Relaxed surfaces of K12Ga5Ge7H41 (Pm)

Miller indices refer to the conventional cell with roughly a = 8.9 Å, b = 5.5 Å, c = 21.0 Å, beta = 89.8°. A slab's termination, or an adsorbate's site, needn't be the most stable one. Unless it was free, the lattice is the bulk crystal's, which may come from another functional.

A (001) slab (5 Ga, 7 Ge, 41 H and 12 K atoms), relaxed in r2SCAN with the first 39 atoms held:
65
Lattice="5.4519 0 0 0 8.93 0 0 0 36.1855" pbc="T T F"
K 0 2.876 12.248
Ga 2.726 0.525 12.456
H 1.574 5.249 12.458
H 3.878 5.249 12.458
H 1.447 0.765 13.377
H 4.004 0.765 13.377
H 2.726 3.497 13.411
K 0 7.314 13.53
Ge 2.726 5.077 13.56
K 2.726 1.728 15.736
Ge 0 4.071 15.692
H 0 5.634 16.006
H 1.153 8.253 15.963
H 4.298 8.253 15.963
H 0 1.149 16.757
H 1.153 3.807 16.781
H 4.299 3.807 16.781
K 2.726 6.193 17.017
Ge 0 8.512 17.05
Ge 2.726 0.577 19.147
K 0 2.918 19.182
H 1.572 5.309 19.431
H 3.88 5.309 19.431
H 2.726 7.943 19.449
H 1.572 0.84 20.234
H 3.88 0.84 20.234
H 2.726 3.483 20.216
Ge 2.726 5.049 20.518
K 0 7.386 20.491
K 2.726 1.763 22.596
Ge 0 4.038 22.635
H 0 5.608 22.903
H 1.152 8.32 22.909
H 4.3 8.32 22.909
H 1.153 3.791 23.724
H 4.299 3.791 23.724
H 0 1.165 23.794
K 2.726 6.177 23.96
Ge 0 8.512 24.013
H 0 2.582 7.773
H 0 5.212 8.115
K 2.726 1.492 8.748
Ga 0 3.798 8.789
H 1.301 8.129 8.779
H 4.15 8.129 8.779
H 1.274 3.643 9.742
H 4.178 3.643 9.742
Ga 0 8.252 9.676
K 2.726 6.018 9.941
H 0 0.728 10.408
H 0 7.053 10.722
H 2.726 1.615 11.323
H 2.726 7.967 11.93
H 2.726 1.6 25.354
H 2.726 7.995 26.05
K 0 2.837 26.201
H 1.453 5.252 26.363
H 3.999 5.252 26.363
Ga 2.726 0.565 26.567
Ga 2.726 5.031 27.308
K 0 7.386 27.316
H 1.419 0.801 27.431
H 4.033 0.801 27.431
H 2.726 3.554 27.838
H 2.726 6.143 28.428

A (001) slab (5 Ga, 7 Ge, 41 H and 12 K atoms), relaxed in r2SCAN with the first 40 atoms held:
65
Lattice="5.4519 0 0 0 8.93 0 0 0 36.246" pbc="T T F"
K 2.726 1.728 12.219
Ge 0 4.071 12.176
H 1.153 8.253 12.447
H 4.298 8.253 12.447
H 0 5.634 12.489
H 0 1.149 13.241
H 1.153 3.807 13.265
H 4.299 3.807 13.265
K 2.726 6.193 13.5
Ge 0 8.512 13.534
Ge 2.726 0.577 15.631
K 0 2.918 15.666
H 1.572 5.309 15.915
H 3.88 5.309 15.915
H 2.726 7.943 15.933
H 1.572 0.84 16.718
H 3.88 0.84 16.718
H 2.726 3.483 16.7
Ge 2.726 5.049 17.002
K 0 7.386 16.975
K 2.726 1.763 19.08
Ge 0 4.038 19.118
H 0 5.608 19.387
H 1.152 8.32 19.393
H 4.3 8.32 19.393
H 1.153 3.791 20.208
H 4.299 3.791 20.208
H 0 1.165 20.278
K 2.726 6.177 20.444
Ge 0 8.512 20.497
H 2.726 1.559 21.778
H 2.726 7.959 22.557
K 0 2.86 22.683
H 1.447 5.237 22.836
H 4.005 5.237 22.836
Ga 2.726 0.541 22.993
Ga 2.726 5.031 23.764
H 1.443 0.828 23.889
H 4.009 0.828 23.889
K 0 7.353 23.955
H 2.726 1.535 7.681
H 2.726 7.929 8.468
Ga 2.726 0.517 8.882
K 0 2.929 8.856
H 1.57 5.204 8.93
H 3.882 5.204 8.93
H 1.452 0.798 9.81
H 4 0.798 9.81
H 2.726 3.489 9.95
Ge 2.726 5.078 10.027
K 0 7.296 10.033
H 2.726 3.568 24.347
H 2.726 6.165 24.856
H 0 2.743 25.518
H 0 5.34 25.891
K 2.726 1.668 26.36
H 1.276 8.192 26.472
H 4.176 8.192 26.472
Ga 0 3.915 26.588
Ga 0 8.364 27.417
H 1.3 3.782 27.486
H 4.152 3.782 27.486
K 2.726 6.067 27.47
H 0 0.868 28.055
H 0 7.18 28.469

A (210) slab (15 Ga, 21 Ge, 123 H and 36 K atoms), relaxed in r2SCAN with the first 77 atoms held:
195
Lattice="14.0939 0 0 0.0621 21.2154 0 0 0 25.8879" pbc="T T F"
H 0.565 16.9 10.929
H 7.63 14.748 10.958
H 7.788 1.338 11.199
H 0.728 2.09 11.181
H 11.36 4.782 11.246
H 4.316 5.549 11.247
H 7.771 8.236 11.155
H 0.738 9.127 11.168
H 11.369 11.406 11.234
H 4.36 13.166 11.274
H 11.429 18.51 11.282
H 4.387 19.96 11.282
H 6.417 11.687 11.772
H 13.502 12.74 11.809
H 13.521 19.927 11.813
H 6.365 4.767 11.932
H 13.41 5.57 11.925
H 6.388 19.008 11.911
H 10.418 15.324 12.336
Ga 12.328 11.846 12.403
Ga 5.297 12.617 12.419
H 1.762 14.332 12.4
H 3.385 16.331 12.356
H 8.792 17.319 12.368
Ga 12.38 19.009 12.441
H 10.339 1.3 12.494
H 3.304 2.118 12.507
K 1.849 4.52 12.541
Ge 12.351 4.484 12.457
K 8.898 5.829 12.538
Ge 5.308 5.855 12.457
H 10.381 8.247 12.523
H 3.294 9.062 12.47
K 1.812 11.537 12.471
K 8.877 12.809 12.488
K 1.884 18.801 12.533
Ge 5.388 20.113 12.504
K 8.914 20.083 12.508
H 12.973 10.634 13.195
K 6.023 9.3 13.318
H 5.995 13.746 13.269
K 13.044 15.179 13.266
Ga 2.502 15.4 13.299
Ga 9.533 16.252 13.277
K 5.991 16.494 13.253
H 13.051 17.852 13.265
Ge 2.579 1.033 13.445
K 13.08 1.076 13.36
K 6.033 2.357 13.355
Ge 9.611 2.391 13.422
H 4.58 4.772 13.394
H 11.624 5.575 13.388
K 13.102 7.937 13.362
Ge 2.559 7.975 13.395
Ge 9.611 9.353 13.397
H 4.438 11.693 13.393
H 11.517 12.746 13.434
H 4.605 19.014 13.371
H 11.543 19.933 13.433
H 1.51 9.067 13.93
H 8.554 1.305 13.956
H 1.52 2.124 13.968
H 8.599 8.252 13.982
H 8.432 15.33 13.961
H 1.407 16.337 13.977
H 3.412 14.761 14.413
H 10.441 16.912 14.383
H 10.604 2.102 14.635
H 3.554 8.248 14.609
H 10.614 9.139 14.622
H 3.57 1.351 14.654
H 7.142 4.794 14.701
H 0.098 5.562 14.702
H 7.152 11.419 14.689
H 0.143 13.178 14.729
H 7.211 18.522 14.736
H 0.169 19.972 14.737
H 1.513 11.497 7.659
H 8.501 12.828 7.653
H 1.503 18.84 7.653
H 1.581 4.804 7.785
H 8.634 5.515 7.79
H 8.674 19.884 7.822
H 10.688 11.474 8.231
H 3.696 12.819 8.285
H 3.72 20.134 8.259
H 10.673 4.673 8.498
H 3.625 5.633 8.491
H 10.688 18.944 8.476
Ga 9.588 12.51 8.74
Ga 2.609 19.094 8.737
Ga 2.544 11.842 8.786
Ge 2.618 4.463 8.928
Ge 9.672 5.847 8.934
H 0.577 15.217 8.922
H 7.638 16.409 8.941
H 12.977 17.199 8.931
H 7.502 9.143 9.034
H 5.943 14.428 8.964
Ge 9.716 20.108 8.985
H 0.473 1.198 9.056
H 7.519 2.159 9.057
H 0.506 8.158 9.091
K 6.153 11.739 9.086
K 13.179 12.627 9.07
K 6.188 18.935 9.14
K 13.291 19.866 9.12
K 6.212 4.665 9.158
K 13.25 5.66 9.159
H 3.367 17.78 9.2
H 10.359 13.795 9.271
H 3.26 10.565 9.419
K 3.173 15.139 9.829
Ga 6.748 15.457 9.846
Ga 13.78 16.17 9.823
K 10.22 16.516 9.805
K 10.207 2.348 9.947
Ge 13.825 2.298 9.945
Ge 6.765 8.041 9.924
K 10.19 9.281 9.922
Ge 13.825 9.273 9.929
K 3.166 1.066 9.972
Ge 6.788 1.079 9.977
H 8.929 4.883 9.981
H 1.879 5.432 9.975
K 3.172 7.905 9.974
H 8.848 11.803 9.976
H 1.779 12.607 9.967
H 8.948 19.102 9.968
H 1.895 19.765 10.008
H 12.79 1.209 10.524
H 5.751 2.18 10.535
H 5.738 9.131 10.513
H 12.692 15.249 10.547
H 12.832 8.173 10.56
H 5.668 16.396 10.563
H 2.151 11.615 15.201
H 9.249 12.84 15.229
H 9.258 20.027 15.235
H 2.148 18.939 15.328
H 2.132 4.702 15.361
H 9.174 5.664 15.355
H 6.039 15.378 15.724
H 13.083 16.262 15.756
H 5.991 1.45 15.912
H 13.048 1.994 15.924
K 11.769 4.52 15.941
Ge 8.141 4.569 15.929
Ge 1.1 5.802 15.926
K 4.721 5.848 15.934
H 6.009 8.417 15.882
H 13.041 8.945 15.881
K 11.681 11.493 15.882
Ga 8.1 11.922 15.858
Ga 1.048 12.559 15.877
K 4.66 12.813 15.928
K 11.782 18.819 15.937
Ga 8.138 19.095 15.896
K 4.705 20.149 15.915
Ge 1.173 20.045 15.976
H 4.496 17.397 16.187
H 11.573 14.243 16.339
H 8.835 10.739 16.605
K 8.727 1.233 16.743
K 1.674 2.207 16.747
K 8.729 8.114 16.723
K 1.684 9.169 16.71
H 1.823 13.642 16.714
K 8.748 15.357 16.658
K 1.686 16.316 16.653
H 8.891 17.986 16.714
H 0.363 4.719 16.839
H 7.402 5.662 16.829
H 0.172 11.625 16.815
H 0.384 18.932 16.806
Ge 12.3 7.971 16.919
Ge 5.251 9.355 16.947
H 7.294 12.828 16.882
Ga 5.271 16.183 16.875
H 7.28 20.027 16.852
Ge 12.306 1.041 16.985
Ge 5.254 2.423 16.954
Ga 12.339 15.495 16.952
H 4.253 1.252 17.4
H 11.307 2.225 17.407
H 4.318 8.139 17.414
H 11.302 9.141 17.368
H 4.172 15.201 17.469
H 11.239 16.498 17.512
H 6.323 16.648 17.941
H 13.418 15.111 18.023
H 13.347 1.399 18.121
H 6.296 2.093 18.097
H 13.341 8.287 18.064
H 6.34 9.063 18.06

A (110) slab (15 Ga, 21 Ge, 123 H and 36 K atoms), relaxed in r2SCAN with the first 97 atoms held:
195
Lattice="10.4627 0 0 0.0837 21.2153 0 0 0 30.9243" pbc="T T F"
H 1.536 5.562 12.233
H 9.002 17.309 12.217
K 9.145 5.819 12.332
H 1.458 12.732 12.32
K 9.117 12.799 12.298
H 1.491 19.92 12.317
K 9.167 20.073 12.311
H 6.557 11.68 12.433
H 6.553 4.76 12.594
H 4.393 5.545 12.626
H 4.453 13.161 12.644
H 6.585 19.001 12.581
H 4.489 19.955 12.649
Ga 10.001 16.241 12.83
Ge 10.106 2.379 12.927
Ge 10.106 9.342 12.91
Ge 5.73 5.848 13.441
Ga 5.714 12.61 13.415
Ge 5.837 20.106 13.472
H 0.761 16.899 13.574
H 0.981 2.088 13.744
H 0.994 9.125 13.736
H 9.283 1.294 13.779
H 9.342 8.24 13.796
H 9.187 15.318 13.838
K 6.706 2.348 14.045
K 6.693 9.291 14.02
H 6.656 13.737 13.987
H 3.894 16.326 13.99
K 6.65 16.486 13.977
H 3.85 2.113 14.145
H 3.836 9.056 14.12
H 5.384 19.006 14.548
H 5.351 4.764 14.564
K 2.441 11.533 14.613
H 5.224 11.685 14.617
H 2.373 14.328 14.565
K 2.491 4.516 14.66
K 2.538 18.797 14.655
H 10.417 12.738 14.783
H 10.445 19.926 14.788
H 10.361 5.568 14.916
H 8.213 11.407 14.944
H 8.2 4.783 14.952
H 8.294 18.51 14.976
Ge 3.446 7.969 15.235
Ga 3.37 15.395 15.171
Ge 3.475 1.027 15.269
Ga 9.504 11.844 15.731
Ge 9.535 4.483 15.767
Ga 9.574 19.007 15.756
H 4.596 14.753 15.921
H 4.809 1.342 16.083
H 2.649 2.118 16.113
H 4.787 8.24 16.053
H 2.635 9.061 16.088
H 2.561 16.331 16.173
H 10.373 10.631 16.264
K 10.469 15.176 16.312
H 7.683 15.324 16.301
H 10.479 17.849 16.311
K 0.055 1.073 16.375
K 0.084 7.933 16.377
H 7.645 1.3 16.463
H 7.702 8.247 16.483
H 9.158 5.573 16.887
H 6.162 17.321 16.871
K 6.304 5.83 16.985
H 9.08 12.743 16.973
K 6.276 12.81 16.951
H 9.113 19.931 16.97
K 6.327 20.084 16.965
H 3.716 11.691 17.086
H 3.712 4.771 17.248
H 3.744 19.012 17.234
H 1.553 5.556 17.279
H 1.613 13.172 17.297
H 1.648 19.966 17.303
Ga 7.16 16.252 17.483
Ge 7.265 2.39 17.58
Ge 7.265 9.353 17.564
Ge 2.889 5.859 18.094
Ga 2.873 12.621 18.068
Ge 2.996 20.117 18.125
H 8.383 16.91 18.228
H 6.443 1.305 18.432
H 8.603 2.099 18.397
H 6.501 8.252 18.449
H 8.616 9.136 18.389
H 6.346 15.33 18.491
H 3.815 13.748 18.64
H 1.053 16.337 18.643
K 3.809 16.497 18.63
K 3.865 2.359 18.699
K 3.852 9.303 18.674
H 1.009 2.124 18.798
H 0.995 9.068 18.774
H 9.251 11.603 7.762
H 9.331 4.751 8.032
H 9.317 18.974 8.027
H 7.154 5.543 8.077
H 7.109 13.098 8.116
H 7.183 19.884 8.104
Ga 8.5 12.628 8.697
Ge 8.528 5.887 8.795
Ge 8.573 20.123 8.826
H 9.419 13.847 9.124
H 6.462 16.516 9.28
K 9.236 2.39 9.434
H 6.428 9.23 9.442
K 9.24 9.347 9.423
K 9.166 16.575 9.4
H 6.449 2.223 9.477
K 5.387 4.751 10.046
H 8.173 4.89 10.019
H 8.147 11.807 10.047
K 5.389 11.852 10.005
H 4.926 14.529 9.972
H 8.169 19.114 10.02
H 2.795 12.741 10.13
K 5.367 19.018 10.06
H 2.7 20.021 10.065
H 0.567 4.76 10.312
H 2.707 5.631 10.253
H 0.663 11.242 10.325
H 0.583 18.48 10.37
Ga 6.013 15.559 10.461
Ge 6.101 1.172 10.625
Ge 6.069 8.155 10.566
Ga 1.895 19.044 11.032
Ge 1.925 4.506 11.084
Ga 1.914 11.821 11.077
H 7.279 14.859 11.104
H 7.463 1.464 11.405
H 7.431 8.408 11.358
H 5.337 2.296 11.495
H 5.309 9.259 11.458
H 2.873 17.882 11.486
H 10.516 15.331 11.625
H 5.321 16.483 11.567
H 2.841 10.663 11.662
K 2.853 1.055 11.845
H 0.014 1.297 11.797
H 0.072 8.244 11.817
K 2.813 15.147 11.753
K 2.883 7.919 11.851
K 10.146 4.523 19.2
H 2.517 4.783 19.228
K 10.089 11.528 19.165
K 10.21 18.784 19.202
H 2.552 19.023 19.213
H 2.389 11.709 19.287
H 9.979 14.364 19.255
H 7.694 12.964 19.404
H 7.721 20.127 19.406
H 7.674 5.787 19.54
H 5.543 4.963 19.628
H 5.567 11.55 19.732
H 5.697 18.561 19.735
Ge 0.601 8.011 19.919
Ga 0.553 15.41 19.856
Ge 0.625 1.077 19.959
Ge 6.9 4.674 20.414
Ga 6.892 12.05 20.436
H 1.779 14.685 20.521
Ga 6.966 19.185 20.453
H 1.989 1.344 20.719
H 1.963 8.245 20.693
H 10.316 2.213 20.785
H 10.293 9.137 20.753
H 7.859 10.866 20.836
H 4.813 15.39 20.837
K 7.583 15.488 20.917
H 10.246 16.358 20.869
H 8.006 18.108 20.935
K 7.638 1.324 20.994
H 4.833 1.449 21.004
K 7.63 8.227 20.973
H 4.836 8.446 20.989
K 3.728 12.888 21.539
H 6.553 5.734 21.555
K 3.76 5.92 21.581
H 3.469 17.431 21.611
K 3.79 20.177 21.56
H 6.531 12.943 21.695
H 6.501 20.104 21.656
Ga 4.4 16.252 22.138
Ge 4.472 2.453 22.22
Ge 4.47 9.42 22.232
H 5.751 16.803 22.74
H 5.847 2.121 22.941
H 5.91 9.182 22.868
H 3.673 1.318 22.988
H 3.816 8.218 23.037
H 3.632 15.266 23.096

A (100) slab (10 Ga, 14 Ge, 82 H and 24 K atoms), relaxed in r2SCAN with the first 65 atoms held:
130
Lattice="5.4519 0 0 0 21.2155 0 0 0 32.4315" pbc="T T F"
H 0 3.912 12.204
K 0 1.148 12.385
K 0 8.422 12.359
K 0 15.402 12.424
H 2.726 2.714 13.033
H 2.726 9.817 12.971
H 2.726 16.442 12.987
H 1.283 5.902 13.213
H 4.169 5.902 13.213
H 1.152 12.979 13.348
H 4.3 12.979 13.348
H 1.153 19.926 13.312
H 4.298 19.926 13.312
Ga 0 4.977 13.38
Ge 0 11.875 13.534
Ge 0 18.838 13.566
Ga 2.726 2.212 14.53
Ga 2.726 9.375 14.482
Ge 2.726 16.737 14.552
H 1.447 1.29 14.767
H 4.004 1.29 14.767
H 0 4.314 14.809
H 1.443 8.478 14.764
H 4.009 8.478 14.764
H 1.572 15.648 14.809
H 3.88 15.648 14.809
H 0 12.087 15.118
H 0 19.123 15.135
H 2.726 10.585 15.505
H 2.726 3.367 15.596
K 2.726 6.04 15.597
K 2.726 13.282 15.722
K 2.726 20.142 15.719
H 0 6.878 16.71
K 0 9.673 16.802
K 0 2.409 16.882
K 0 16.69 16.893
H 2.726 1.243 17.498
H 2.726 8.037 17.488
H 2.726 15.654 17.453
H 1.279 4.875 17.701
H 4.173 4.875 17.701
H 1.153 12.144 17.745
H 4.299 12.144 17.745
H 1.153 19.087 17.793
H 4.299 19.087 17.793
Ga 0 5.808 17.873
Ge 0 13.233 17.997
Ge 0 20.175 18.061
Ga 2.726 8.583 18.968
Ge 2.726 15.345 19.017
Ge 2.726 1.087 19.077
H 1.447 9.51 19.179
H 4.005 9.51 19.179
H 1.574 2.188 19.255
H 3.878 2.188 19.255
H 0 6.445 19.312
H 1.572 16.43 19.283
H 3.88 16.43 19.283
H 0 12.957 19.566
H 0 19.854 19.623
K 2.726 4.704 20.046
H 2.726 7.452 20.066
K 2.726 11.898 20.129
K 2.726 18.841 20.177
H 0 6.884 7.497
K 0 9.524 8.19
K 0 2.415 8.266
K 0 16.635 8.297
H 2.726 8.404 8.542
H 2.726 1.503 8.586
H 1.272 4.892 8.615
H 4.18 4.892 8.615
H 1.16 12.124 8.578
H 4.292 12.124 8.578
H 2.726 15.813 8.577
Ga 0 5.85 8.688
H 1.16 19.164 8.652
H 4.292 19.164 8.652
Ge 0 13.178 8.905
Ge 0 20.208 9.006
H 0 6.606 10.089
Ga 2.726 8.738 10.091
Ge 2.726 15.425 10.126
Ge 2.726 1.205 10.15
H 1.584 2.304 10.422
H 3.868 2.304 10.422
H 1.451 9.638 10.4
H 4.001 9.638 10.4
H 1.585 16.514 10.448
H 3.867 16.514 10.448
H 0 12.775 10.457
H 0 19.759 10.544
K 2.726 4.841 11.005
H 2.726 7.502 11.056
K 2.726 12.032 11.129
K 2.726 18.975 11.149
H 0 3.888 21.218
K 0 1.212 21.442
K 0 8.49 21.397
K 0 15.455 21.433
H 1.28 5.977 21.988
H 4.172 5.977 21.988
H 2.726 9.692 22.124
H 1.139 12.999 22.143
H 4.313 12.999 22.143
H 2.726 16.186 22.059
H 1.143 19.949 22.15
H 4.309 19.949 22.15
H 2.726 2.964 22.34
Ga 0 5.076 22.256
Ge 0 11.898 22.422
Ge 0 18.856 22.457
Ga 2.726 9.235 23.65
Ge 2.726 16.651 23.592
Ga 2.726 2.213 23.746
H 1.453 1.262 23.823
H 3.999 1.262 23.823
H 0 4.631 23.774
H 1.447 8.319 23.901
H 4.005 8.319 23.901
H 0 12.244 23.986
H 1.565 15.612 23.957
H 3.887 15.612 23.957
H 0 19.219 24.013
K 2.726 5.823 24.227
K 2.726 13.107 24.29
K 2.726 20.043 24.325
H 2.726 10.481 24.619
H 2.726 3.247 24.936
